Relaxed crystal structures

Cd(OH)F (R3m), relaxed in r2SCAN+rVV10:
{"group": "R3m", "cell": {"a": 3.494, "c": 14.356}, "sites": [["Cd", "3a", 0, 0, 0], ["O", "3a", 0, 0, 0.398], ["H", "3a", 0, 0, 0.4662], ["F", "3a", 0, 0, 0.5834]]}

CdF2·2H2O (I-4m2), relaxed in r2SCAN+rVV10:
{"group": "I-4m2", "cell": {"a": 4.458, "c": 8.231}, "sites": [["Cd", "2a", 0, 0, 0], ["F", "4f", 0, 0.5, 0.9492], ["O", "4e", 0, 0, 0.2697], ["H", "8i", 0.1789, 0, 0.3383]]}

CdF2·2H2O (C2221), relaxed in r2SCAN+rVV10:
{"group": "C222_1", "cell": {"a": 6.285, "b": 8.226, "c": 6.28}, "sites": [["Cd", "4a", 0.2464, 0, 0], ["O", "8c", 0.2171, 0.2305, 0.5351], ["H", "8c", 0.1531, 0.1669, 0.4201], ["H", "8c", 0.1686, 0.3344, 0.0981], ["F", "4b", 0, 0.0588, 0.25], ["F", "4b", 0, 0.4486, 0.25]]}

CsCd2F5·2H2O (Immm), relaxed in r2SCAN+rVV10:
{"group": "Immm", "cell": {"a": 4.33, "b": 4.582, "c": 17.071}, "sites": [["Cs", "2c", 0.5, 0.5, 0], ["Cd", "4i", 0, 0, 0.1311], ["F", "2a", 0, 0, 0], ["F", "4j", 0.5, 0, 0.1185], ["F", "4j", 0.5, 0, 0.3612], ["O", "4i", 0, 0, 0.2623], ["H", "8m", 0.1827, 0, 0.2958]]}

CdF2·2H2O (P42/nmc), relaxed in r2SCAN+rVV10:
{"group": "P4_2/nmc", "origin": 1, "cell": {"a": 4.423, "c": 8.315}, "sites": [["Cd", "2a", 0, 0, 0], ["F", "4d", 0, 0.5, 0.9628], ["O", "4c", 0, 0, 0.2712], ["H", "8g", 0, 0.1802, 0.3391]]}

Cd(NH3)F2 (R3m), relaxed in r2SCAN:
{"group": "R3m", "cell": {"a": 3.799, "c": 16.439}, "sites": [["Cd", "3a", 0, 0, 0], ["F", "3a", 0, 0, 0.3598], ["F", "3a", 0, 0, 0.5962], ["N", "3a", 0, 0, 0.1424], ["H", "9b", 0.141, 0.859, 0.1679]]}

CdPtO2(OH)2 (C2/m), relaxed in r2SCAN:
{"group": "C2/m", "cell": {"a": 9.308, "b": 3.194, "c": 5.861, "beta": 99.5}, "sites": [["Pt", "2a", 0, 0, 0], ["Cd", "2d", 0, 0.5, 0.5], ["O", "4i", 0.6051, 0, 0.1681], ["O", "4i", 0.1165, 0, 0.7403], ["H", "4i", 0.2261, 0, 0.7926]]}

CdPtO2(OH)2 (C2/m), relaxed in r2SCAN+rVV10:
{"group": "C2/m", "cell": {"a": 9.252, "b": 3.183, "c": 5.841, "beta": 99.33}, "sites": [["Pt", "2a", 0, 0, 0], ["Cd", "2d", 0, 0.5, 0.5], ["O", "4i", 0.6058, 0, 0.1678], ["O", "4i", 0.1172, 0, 0.7394], ["H", "4i", 0.2278, 0, 0.7923]]}

CdSnO2(OH)2 (C2/m), relaxed in r2SCAN:
{"group": "C2/m", "cell": {"a": 9.576, "b": 3.207, "c": 5.927, "beta": 99.56}, "sites": [["Sn", "2a", 0, 0, 0], ["Cd", "2d", 0, 0.5, 0.5], ["O", "4i", 0.6089, 0, 0.1753], ["O", "4i", 0.1172, 0, 0.7323], ["H", "4i", 0.2242, 0, 0.771]]}

CdSnO2(OH)2 (Cm), relaxed in r2SCAN:
{"group": "Cm", "cell": {"a": 13.529, "b": 3.264, "c": 4.045, "beta": 88.72}, "sites": [["Sn", "2a", 0, 0, 0], ["Cd", "2a", 0.6635, 0, 0.4875], ["O", "2a", 0.0211, 0, 0.4988], ["O", "2a", 0.5981, 0, -0.0077], ["O", "2a", 0.3993, 0, 0.0014], ["O", "2a", 0.275, 0, 0.4626], ["H", "2a", 0.3165, 0, 0.6575], ["H", "2a", 0.3471, 0, 0.2]]}

CdHfO3·H2O (Amm2), relaxed in r2SCAN+rVV10:
{"group": "Amm2", "cell": {"a": 4.075, "b": 3.277, "c": 13.157}, "sites": [["Cd", "2a", 0, 0, 0], ["Hf", "2b", 0.5, 0, 0.3346], ["O", "2a", 0, 0, 0.3596], ["O", "2a", 0, 0, 0.6207], ["O", "2b", 0.5, 0, 0.736], ["O", "2b", 0.5, 0, 0.9419], ["H", "4c", 0.2031, 0, 0.6672]]}

PbCdO3·H2O (Amm2), relaxed in r2SCAN:
{"group": "Amm2", "cell": {"a": 4.276, "b": 3.372, "c": 13.078}, "sites": [["Cd", "2a", 0, 0, 0], ["Pb", "2b", 0.5, 0, 0.339], ["O", "2a", 0, 0, 0.3741], ["O", "2a", 0, 0, 0.6225], ["O", "2b", 0.5, 0, 0.7323], ["O", "2b", 0.5, 0, 0.9519], ["H", "4c", 0.1939, 0, 0.668]]}

CdInO(OH)2F (Cm), relaxed in r2SCAN+rVV10:
{"group": "Cm", "cell": {"a": 13.36, "b": 3.427, "c": 4.068, "beta": 89.41}, "sites": [["In", "2a", 0, 0, 0], ["Cd", "2a", 0.6752, 0, 0.4944], ["O", "2a", 0.0491, 0, 0.4991], ["F", "2a", 0.6135, 0, 0.9966], ["O", "2a", 0.405, 0, -0.0053], ["O", "2a", 0.2798, 0, 0.4716], ["H", "2a", 0.3249, 0, 0.6612], ["H", "2a", 0.3553, 0, 0.1881]]}

CdPtO2(OH)2 (C2/c), relaxed in r2SCAN+rVV10:
{"group": "C2/c", "cell": {"a": 9.567, "b": 6.678, "c": 5.593, "beta": 108.69}, "sites": [["Pt", "4e", 0, 0.1082, 0.25], ["Cd", "4e", 0, 0.6204, 0.25], ["O", "8f", 0.108, 0.1088, 0.6282], ["O", "8f", 0.1144, 0.6611, 0.6671], ["H", "8f", 0.2245, 0.6539, 0.7549]]}

CdPtO2(OH)2 (P21/c), relaxed in r2SCAN+rVV10:
{"group": "P2_1/c", "cell": {"a": 6.664, "b": 4.426, "c": 5.857, "beta": 119.07}, "sites": [["Pt", "2a", 0, 0, 0], ["Cd", "2b", 0.5, 0, 0], ["O", "4e", 0.1548, 0.2207, 0.3525], ["O", "4e", 0.7171, 0.2464, 0.376], ["H", "4e", 0.7746, 0.0524, 0.4901]]}
